Relaxed crystal structures

PbCuO2 (P4/nmm), relaxed in r2SCAN+rVV10:
{"group": "P4/nmm", "origin": 2, "cell": {"a": 5.521, "c": 3.671}, "sites": [["Pb", "2c", 0.25, 0.25, 0.4014], ["Cu", "2a", 0.75, 0.25, 0], ["O", "4d", 0, 0, 0]]}

CuTiO3 (P4/nmm), relaxed in r2SCAN+rVV10:
{"group": "P4/nmm", "origin": 2, "cell": {"a": 5.568, "c": 3.869}, "sites": [["Ti", "2c", 0.25, 0.25, 0.0724], ["Cu", "2a", 0.75, 0.25, 0], ["O", "4d", 0, 0, 0], ["O", "2c", 0.25, 0.25, 0.5108]]}

NaCuO (P4/mmm), relaxed in r2SCAN+rVV10:
{"group": "P4/mmm", "cell": {"a": 3.378, "c": 3.59}, "sites": [["Na", "1a", 0, 0, 0], ["Cu", "1d", 0.5, 0.5, 0.5], ["O", "1c", 0.5, 0.5, 0]]}

LiCuO (P4/mmm), relaxed in r2SCAN+rVV10:
{"group": "P4/mmm", "cell": {"a": 2.887, "c": 3.638}, "sites": [["Li", "1a", 0, 0, 0], ["Cu", "1d", 0.5, 0.5, 0.5], ["O", "1c", 0.5, 0.5, 0]]}

TlCuO (P4/nmm), relaxed in r2SCAN+rVV10:
{"group": "P4/nmm", "origin": 2, "cell": {"a": 5.533, "c": 3.57}, "sites": [["Tl", "2c", 0.25, 0.25, 0.1141], ["Cu", "2b", 0.75, 0.25, 0.5], ["O", "2a", 0.75, 0.25, 0]]}

LiCuS (P4/nmm), relaxed in r2SCAN+rVV10:
{"group": "P4/nmm", "origin": 2, "cell": {"a": 4.919, "c": 4.25}, "sites": [["Li", "2a", 0.75, 0.25, 0], ["Cu", "2c", 0.25, 0.25, 0.6385], ["S", "2c", 0.25, 0.25, 0.1427]]}

CuBe2AsS (P4/nmm), relaxed in r2SCAN+rVV10:
{"group": "P4/nmm", "origin": 2, "cell": {"a": 3.687, "c": 10.88}, "sites": [["Cu", "2a", 0.75, 0.25, 0], ["As", "2c", 0.25, 0.25, 0.1518], ["Be", "4f", 0.75, 0.25, 0.2721], ["S", "2c", 0.25, 0.25, 0.6234]]}

CuMgO2 (P4/mmm), relaxed in r2SCAN+rVV10:
{"group": "P4/mmm", "cell": {"a": 3.735, "c": 2.839}, "sites": [["Cu", "1a", 0, 0, 0], ["Mg", "1d", 0.5, 0.5, 0.5], ["O", "2f", 0, 0.5, 0]]}

CuSeO3 (P4/nmm), relaxed in r2SCAN+rVV10:
{"group": "P4/nmm", "origin": 2, "cell": {"a": 5.725, "c": 4.377}, "sites": [["Se", "2c", 0.25, 0.25, 0.0811], ["Cu", "2a", 0.75, 0.25, 0], ["O", "4d", 0, 0, 0], ["O", "2c", 0.25, 0.25, 0.4474]]}

Cu2S (P4/nmm), relaxed in r2SCAN+rVV10:
{"group": "P4/nmm", "origin": 2, "cell": {"a": 5.088, "c": 3.964}, "sites": [["Cu", "4d", 0, 0, 0], ["S", "2c", 0.25, 0.25, 0.3169]]}
